Relaxed structures from a DFT study of the reaction InMe3 → InMe2* + Me* (dissociative adsorption) on bare Mo(110)

They can include metastable forms and reference structures, such as a clean host or a free molecule. Learned potentials proposed many of the starting structures, and made any amorphous part.

A slab (C3H9InMo64), relaxed in r2SCAN+rVV10 with the first 32 atoms held:
77
Lattice="10.8912 0 0 -3.6304 10.2683 0 0 0 25" pbc="T T F"
Mo 0.908 1.284 6
Mo 3.63 1.284 6
Mo 6.353 1.284 6
Mo 9.076 1.284 6
Mo 0 3.851 6
Mo 2.723 3.851 6
Mo 5.446 3.851 6
Mo 8.168 3.851 6
Mo -0.908 6.418 6
Mo 1.815 6.418 6
Mo 4.538 6.418 6
Mo 7.261 6.418 6
Mo -1.815 8.985 6
Mo 0.908 8.985 6
Mo 3.63 8.985 6
Mo 6.353 8.985 6
Mo 0 0 8.223
Mo 2.723 0 8.223
Mo 5.446 0 8.223
Mo 8.168 0 8.223
Mo -0.908 2.567 8.223
Mo 1.815 2.567 8.223
Mo 4.538 2.567 8.223
Mo 7.261 2.567 8.223
Mo -1.815 5.134 8.223
Mo 0.908 5.134 8.223
Mo 3.63 5.134 8.223
Mo 6.353 5.134 8.223
Mo -2.723 7.701 8.223
Mo 0 7.701 8.223
Mo 2.723 7.701 8.223
Mo 5.446 7.701 8.223
Mo 0.904 1.278 10.438
Mo 8.182 3.858 10.436
Mo 4.542 6.423 10.437
Mo 0.906 8.97 10.436
Mo 6.357 8.983 10.45
Mo 3.638 1.281 10.466
Mo 6.348 1.287 10.459
Mo 9.072 1.287 10.458
Mo -0.004 3.85 10.452
Mo 5.45 3.844 10.468
Mo 2.721 3.851 10.459
Mo -0.908 6.418 10.456
Mo 1.814 6.422 10.451
Mo 7.263 6.416 10.456
Mo -1.812 8.983 10.455
Mo 3.626 8.987 10.458
Mo 0.009 0.002 12.582
Mo 2.72 0.002 12.579
Mo 5.465 0.02 12.624
Mo 1.818 2.547 12.618
Mo 7.248 2.542 12.625
Mo 9.954 2.568 12.579
Mo 0.894 5.144 12.59
Mo 3.651 5.14 12.614
Mo 6.348 5.136 12.58
Mo 9.077 5.12 12.59
Mo -2.716 7.696 12.586
Mo 0.014 7.704 12.59
Mo 2.712 7.728 12.58
Mo 5.446 7.692 12.583
Mo 4.611 10.216 12.578
Mo 4.517 2.583 12.65
C 5.804 1.672 14.34
H 5.759 0.623 14.73
H 6.78 2.064 14.726
H 5.037 2.217 14.926
In 2.568 3.967 14.992
H 1.074 1.673 15.65
H 4.102 6.198 15.731
C 1.606 2.428 16.226
C 3.684 5.354 16.274
H 2.383 1.953 16.827
H 4.488 4.795 16.755
H 0.905 2.95 16.879
H 2.983 5.711 17.031

A slab (C3H9InMo64), relaxed in r2SCAN+rVV10 with the first 32 atoms held:
77
Lattice="10.8912 0 0 -3.6304 10.2683 0 0 0 25" pbc="T T F"
Mo 0.908 1.284 6
Mo 3.63 1.284 6
Mo 6.353 1.284 6
Mo 9.076 1.284 6
Mo 0 3.851 6
Mo 2.723 3.851 6
Mo 5.446 3.851 6
Mo 8.168 3.851 6
Mo -0.908 6.418 6
Mo 1.815 6.418 6
Mo 4.538 6.418 6
Mo 7.261 6.418 6
Mo -1.815 8.985 6
Mo 0.908 8.985 6
Mo 3.63 8.985 6
Mo 6.353 8.985 6
Mo 0 0 8.223
Mo 2.723 0 8.223
Mo 5.446 0 8.223
Mo 8.168 0 8.223
Mo -0.908 2.567 8.223
Mo 1.815 2.567 8.223
Mo 4.538 2.567 8.223
Mo 7.261 2.567 8.223
Mo -1.815 5.134 8.223
Mo 0.908 5.134 8.223
Mo 3.63 5.134 8.223
Mo 6.353 5.134 8.223
Mo -2.723 7.701 8.223
Mo 0 7.701 8.223
Mo 2.723 7.701 8.223
Mo 5.446 7.701 8.223
Mo 0.901 1.271 10.432
Mo -0.018 3.847 10.44
Mo 2.708 3.861 10.434
Mo 8.173 3.864 10.445
Mo 1.824 6.418 10.45
Mo 7.278 6.415 10.449
Mo 0.903 8.975 10.438
Mo 3.642 1.276 10.462
Mo 6.351 1.289 10.453
Mo 9.073 1.291 10.461
Mo 5.441 3.854 10.469
Mo -0.903 6.415 10.457
Mo 4.547 6.409 10.458
Mo -1.812 8.983 10.458
Mo 3.624 8.993 10.45
Mo 6.35 8.979 10.453
Mo 5.45 7.733 12.55
Mo 0.016 0.015 12.583
Mo 2.711 0.006 12.597
Mo 5.475 0.018 12.626
Mo 1.809 2.522 12.554
Mo 7.251 2.534 12.626
Mo 4.494 2.559 12.615
Mo 9.966 2.582 12.601
Mo 6.356 5.123 12.647
Mo 9.07 5.13 12.594
Mo 0.912 5.163 12.615
Mo -2.706 7.694 12.586
Mo 0.015 7.71 12.595
Mo 2.712 7.744 12.57
Mo 4.6 10.238 12.581
Mo 3.71 5.168 12.706
C 5.753 1.688 14.338
C 5.027 5.231 14.62
H 5.733 0.634 14.721
H 6.722 2.099 14.724
H 6.131 5.482 14.687
H 4.97 2.196 14.931
In 2.023 4.009 14.925
H 4.594 6.089 15.148
H 4.938 4.354 15.265
C 2.444 3.818 17.031
H 2.533 2.764 17.293
H 3.374 4.333 17.272
H 1.63 4.264 17.602

A slab (C3H9InMo64), relaxed in r2SCAN+rVV10 with the first 32 atoms held:
77
Lattice="10.8912 0 0 -3.6304 10.2683 0 0 0 25" pbc="T T F"
Mo 0.908 1.284 6
Mo 3.63 1.284 6
Mo 6.353 1.284 6
Mo 9.076 1.284 6
Mo 0 3.851 6
Mo 2.723 3.851 6
Mo 5.446 3.851 6
Mo 8.168 3.851 6
Mo -0.908 6.418 6
Mo 1.815 6.418 6
Mo 4.538 6.418 6
Mo 7.261 6.418 6
Mo -1.815 8.985 6
Mo 0.908 8.985 6
Mo 3.63 8.985 6
Mo 6.353 8.985 6
Mo 0 0 8.223
Mo 2.723 0 8.223
Mo 5.446 0 8.223
Mo 8.168 0 8.223
Mo -0.908 2.567 8.223
Mo 1.815 2.567 8.223
Mo 4.538 2.567 8.223
Mo 7.261 2.567 8.223
Mo -1.815 5.134 8.223
Mo 0.908 5.134 8.223
Mo 3.63 5.134 8.223
Mo 6.353 5.134 8.223
Mo -2.723 7.701 8.223
Mo 0 7.701 8.223
Mo 2.723 7.701 8.223
Mo 5.446 7.701 8.223
Mo 9.062 1.276 10.436
Mo 5.449 3.857 10.439
Mo 1.817 6.433 10.436
Mo -1.82 8.979 10.437
Mo 0.902 1.29 10.467
Mo 3.632 1.283 10.459
Mo 6.357 1.285 10.451
Mo 0.006 3.846 10.459
Mo 8.172 3.847 10.458
Mo 2.715 3.852 10.467
Mo -0.903 6.415 10.459
Mo 4.535 6.42 10.455
Mo 7.257 6.42 10.45
Mo 0.908 8.98 10.451
Mo 3.631 8.985 10.455
Mo 6.35 8.987 10.455
Mo 8.168 0.014 12.591
Mo -0.895 2.593 12.624
Mo 4.535 2.588 12.618
Mo 7.291 2.567 12.579
Mo 0.889 5.113 12.625
Mo 3.632 5.133 12.579
Mo 6.343 5.132 12.582
Mo 9.004 5.186 12.577
Mo -2.724 7.711 12.582
Mo 0.01 7.674 12.581
Mo 2.708 7.697 12.591
Mo 5.439 7.706 12.586
Mo -3.627 10.267 12.579
Mo -0.929 10.262 12.615
Mo 1.829 10.256 12.587
Mo 1.837 2.551 12.651
C 0.551 3.46 14.341
H -0.425 3.071 14.731
H 0.597 4.509 14.732
H 1.32 2.915 14.925
In 3.789 1.163 14.991
H 5.287 3.453 15.652
H -1.56 9.332 15.709
C 4.778 2.683 16.228
C -0.973 10.057 16.269
H 5.504 2.152 16.847
H 2.001 0.391 16.9
H 4.016 3.138 16.863
H -0.245 9.534 16.893

A slab (C3H9InMo64), relaxed in r2SCAN+rVV10 with the first 32 atoms held:
77
Lattice="10.8912 0 0 -3.6304 10.2683 0 0 0 25" pbc="T T F"
Mo 0.908 1.284 6
Mo 3.63 1.284 6
Mo 6.353 1.284 6
Mo 9.076 1.284 6
Mo 0 3.851 6
Mo 2.723 3.851 6
Mo 5.446 3.851 6
Mo 8.168 3.851 6
Mo -0.908 6.418 6
Mo 1.815 6.418 6
Mo 4.538 6.418 6
Mo 7.261 6.418 6
Mo -1.815 8.985 6
Mo 0.908 8.985 6
Mo 3.63 8.985 6
Mo 6.353 8.985 6
Mo 0 0 8.223
Mo 2.723 0 8.223
Mo 5.446 0 8.223
Mo 8.168 0 8.223
Mo -0.908 2.567 8.223
Mo 1.815 2.567 8.223
Mo 4.538 2.567 8.223
Mo 7.261 2.567 8.223
Mo -1.815 5.134 8.223
Mo 0.908 5.134 8.223
Mo 3.63 5.134 8.223
Mo 6.353 5.134 8.223
Mo -2.723 7.701 8.223
Mo 0 7.701 8.223
Mo 2.723 7.701 8.223
Mo 5.446 7.701 8.223
Mo 3.623 1.275 10.45
Mo -0.002 3.854 10.449
Mo 8.176 3.854 10.448
Mo -0.905 6.418 10.446
Mo 4.542 6.42 10.444
Mo 7.277 6.438 10.419
Mo -1.813 8.976 10.44
Mo 0.901 8.978 10.448
Mo 3.631 8.98 10.449
Mo 0.908 1.281 10.464
Mo 6.353 1.289 10.458
Mo 9.07 1.29 10.452
Mo 2.736 3.839 10.471
Mo 5.425 3.862 10.453
Mo 1.842 6.394 10.466
Mo 6.349 8.99 10.46
Mo 6.375 5.188 12.526
Mo 2.749 0.002 12.612
Mo 8.16 0.008 12.604
Mo 10.873 0.004 12.579
Mo 4.5 2.481 12.631
Mo 7.244 2.546 12.629
Mo 1.764 2.56 12.614
Mo 9.966 2.556 12.589
Mo 0.892 5.114 12.562
Mo 9.077 5.121 12.595
Mo -2.713 7.699 12.568
Mo -0.002 7.725 12.58
Mo 2.737 7.7 12.567
Mo 5.46 7.708 12.59
Mo 1.881 10.216 12.577
Mo 3.656 5.13 12.846
C 2.952 1.637 14.328
H 2.581 5.71 14.605
H 2.895 0.594 14.73
H 3.951 2.007 14.696
H 2.204 2.206 14.915
In 5.762 4.011 14.905
C 3.446 5.133 15.064
H 2.989 4.32 15.632
H 3.91 5.848 15.746
C 5.699 3.577 17.017
H 4.859 2.913 17.226
H 6.626 3.092 17.317
H 5.573 4.502 17.579
